Relaxed structures: Cu2ZnGeS4

In Cu2ZnGeS4, one Zn atom in 5 was replaced by Ca or Sc. All runs used one cell of 40 atoms, in which the atoms and the lattice relaxed.

Cu2ZnGeS4 (I-4), relaxed in r2SCAN+D3(BJ)-ATM:
{"group": "I-4", "cell": {"a": 5.286, "c": 10.487}, "sites": [["Cu", "2a", 0, 0, 0], ["Cu", "2d", 0, 0.5, 0.75], ["Ge", "2c", 0, 0.5, 0.25], ["S", "8g", 0.2426, 0.7505, 0.127], ["Zn", "2b", 0, 0, 0.5]]}

Cu2ZnGeS4 (I-4), relaxed in r2SCAN0:
{"group": "I-4", "cell": {"a": 5.329, "c": 10.489}, "sites": [["Cu", "2a", 0, 0, 0], ["Cu", "2d", 0, 0.5, 0.75], ["Ge", "2c", 0, 0.5, 0.25], ["S", "8g", 0.2395, 0.7436, 0.128], ["Zn", "2b", 0, 0, 0.5]]}

Ca substituting for Zn in Cu2ZnGeS4 (I-4), 1 in 5, relaxed in r2SCAN:
{"group": "I-4", "cell": {"a": 11.905, "c": 10.707}, "sites": [["Ca", "2b", 0, 0, 0.5], ["Cu", "2a", 0, 0, 0], ["Cu", "2c", 0, 0.5, 0.25], ["Cu", "8g", 0.0957, 0.7002, 0.5021], ["Cu", "8g", 0.1041, 0.2007, 0.7586], ["Ge", "2d", 0, 0.5, 0.75], ["Ge", "8g", 0.1047, 0.2047, 0.2417], ["S", "8g", 0.0445, 0.8491, 0.1235], ["S", "8g", 0.0492, 0.3458, 0.3703], ["S", "8g", 0.0498, 0.3555, 0.8759], ["S", "8g", 0.0584, 0.8341, 0.649], ["S", "8g", 0.242, 0.7515, 0.3778], ["Zn", "8g", 0.1025, 0.6981, 0.9996]]}

Ca substituting for Zn in Cu2ZnGeS4 (I-4), 1 in 5, relaxed in PBEsol:
{"group": "I-4", "cell": {"a": 11.808, "c": 10.663}, "sites": [["Ca", "2b", 0, 0, 0.5], ["Cu", "2a", 0, 0, 0], ["Cu", "2c", 0, 0.5, 0.25], ["Cu", "8g", 0.0956, 0.7008, 0.5019], ["Cu", "8g", 0.1044, 0.2008, 0.7589], ["Ge", "2d", 0, 0.5, 0.75], ["Ge", "8g", 0.1044, 0.2048, 0.2417], ["S", "8g", 0.0463, 0.8504, 0.1227], ["S", "8g", 0.0479, 0.3475, 0.3712], ["S", "8g", 0.0515, 0.3541, 0.8769], ["S", "8g", 0.0567, 0.8329, 0.6487], ["S", "8g", 0.241, 0.7532, 0.3783], ["Zn", "8g", 0.1024, 0.6981, 0.9994]]}

Ca substituting for Zn in Cu2ZnGeS4 (I-4), 1 in 5, relaxed in r2SCAN+D3(BJ)-ATM:
{"group": "I-4", "cell": {"a": 11.852, "c": 10.67}, "sites": [["Ca", "2b", 0, 0, 0.5], ["Cu", "2a", 0, 0, 0], ["Cu", "2c", 0, 0.5, 0.25], ["Cu", "8g", 0.0953, 0.7007, 0.5022], ["Cu", "8g", 0.1043, 0.2007, 0.7591], ["Ge", "2d", 0, 0.5, 0.75], ["Ge", "8g", 0.1046, 0.2048, 0.2415], ["S", "8g", 0.0447, 0.8491, 0.1232], ["S", "8g", 0.049, 0.346, 0.3704], ["S", "8g", 0.0502, 0.3554, 0.8761], ["S", "8g", 0.058, 0.8341, 0.6493], ["S", "8g", 0.2417, 0.7519, 0.378], ["Zn", "8g", 0.1025, 0.698, 0.9994]]}

Ca substituting for Zn in Cu2ZnGeS4 (I-4), 1 in 5, relaxed in HSE06:
{"group": "I-4", "cell": {"a": 12.016, "c": 10.739}, "sites": [["Ca", "2b", 0, 0, 0.5], ["Cu", "2a", 0, 0, 0], ["Cu", "2c", 0, 0.5, 0.25], ["Cu", "8g", 0.0958, 0.6996, 0.5024], ["Cu", "8g", 0.1038, 0.2002, 0.758], ["Ge", "2d", 0, 0.5, 0.75], ["Ge", "8g", 0.1049, 0.2047, 0.2417], ["S", "8g", 0.0419, 0.8473, 0.1244], ["S", "8g", 0.048, 0.3574, 0.8744], ["S", "8g", 0.051, 0.3436, 0.3693], ["S", "8g", 0.0603, 0.8362, 0.649], ["S", "8g", 0.2435, 0.7492, 0.3773], ["Zn", "8g", 0.1024, 0.6981, 0.9996]]}

Ca substituting for Zn in Cu2ZnGeS4 (I-4), 1 in 5, relaxed in r2SCAN0:
{"group": "I-4", "cell": {"a": 11.953, "c": 10.674}, "sites": [["Ca", "2b", 0, 0, 0.5], ["Cu", "2a", 0, 0, 0], ["Cu", "2c", 0, 0.5, 0.25], ["Cu", "8g", 0.0953, 0.6999, 0.5026], ["Cu", "8g", 0.1042, 0.2003, 0.7588], ["Ge", "2d", 0, 0.5, 0.75], ["Ge", "8g", 0.105, 0.2049, 0.2413], ["S", "8g", 0.0415, 0.8467, 0.1242], ["S", "8g", 0.0477, 0.3579, 0.8745], ["S", "8g", 0.0515, 0.3432, 0.3689], ["S", "8g", 0.0605, 0.8362, 0.65], ["S", "8g", 0.2434, 0.7491, 0.3775], ["Zn", "8g", 0.1026, 0.698, 0.9995]]}

Sc substituting for Zn in Cu2ZnGeS4 (I-4), 1 in 5, spin-polarized, relaxed in r2SCAN:
{"group": "I-4", "cell": {"a": 11.888, "c": 10.676}, "sites": [["Cu", "2a", 0, 0, 0], ["Cu", "2c", 0, 0.5, 0.25], ["Cu", "8g", 0.0962, 0.7013, 0.5012], ["Cu", "8g", 0.1023, 0.1998, 0.7548], ["Ge", "2d", 0, 0.5, 0.75], ["Ge", "8g", 0.1021, 0.2045, 0.2439], ["S", "8g", 0.0467, 0.85, 0.1239], ["S", "8g", 0.0485, 0.3481, 0.3719], ["S", "8g", 0.0518, 0.3541, 0.8738], ["S", "8g", 0.0544, 0.8433, 0.6372], ["S", "8g", 0.2448, 0.7508, 0.3768], ["Sc", "2b", 0, 0, 0.5], ["Zn", "8g", 0.1008, 0.6985, 0.9995]]}

Sc substituting for Zn in Cu2ZnGeS4 (I-4), 1 in 5, spin-polarized, relaxed in PBEsol:
{"group": "I-4", "cell": {"a": 11.804, "c": 10.621}, "sites": [["Cu", "2a", 0, 0, 0], ["Cu", "2c", 0, 0.5, 0.25], ["Cu", "8g", 0.0964, 0.7017, 0.5009], ["Cu", "8g", 0.1024, 0.1998, 0.7545], ["Ge", "2d", 0, 0.5, 0.75], ["Ge", "8g", 0.1014, 0.205, 0.2439], ["S", "8g", 0.0472, 0.3502, 0.3732], ["S", "8g", 0.0488, 0.8516, 0.1231], ["S", "8g", 0.0528, 0.8423, 0.6366], ["S", "8g", 0.0537, 0.3521, 0.8747], ["S", "8g", 0.244, 0.7525, 0.3773], ["Sc", "2b", 0, 0, 0.5], ["Zn", "8g", 0.1003, 0.6986, 0.9991]]}

Sc substituting for Zn in Cu2ZnGeS4 (I-4), 1 in 5, spin-polarized, relaxed in r2SCAN+D3(BJ)-ATM:
{"group": "I-4", "cell": {"a": 11.836, "c": 10.638}, "sites": [["Cu", "2a", 0, 0, 0], ["Cu", "2c", 0, 0.5, 0.25], ["Cu", "8g", 0.0961, 0.7017, 0.5013], ["Cu", "8g", 0.1023, 0.1999, 0.7551], ["Ge", "2d", 0, 0.5, 0.75], ["Ge", "8g", 0.1021, 0.2046, 0.2437], ["S", "8g", 0.0469, 0.8501, 0.1237], ["S", "8g", 0.0484, 0.3482, 0.3719], ["S", "8g", 0.0522, 0.3539, 0.8741], ["S", "8g", 0.0542, 0.8432, 0.6375], ["S", "8g", 0.2445, 0.7512, 0.3769], ["Sc", "2b", 0, 0, 0.5], ["Zn", "8g", 0.1008, 0.6984, 0.9993]]}
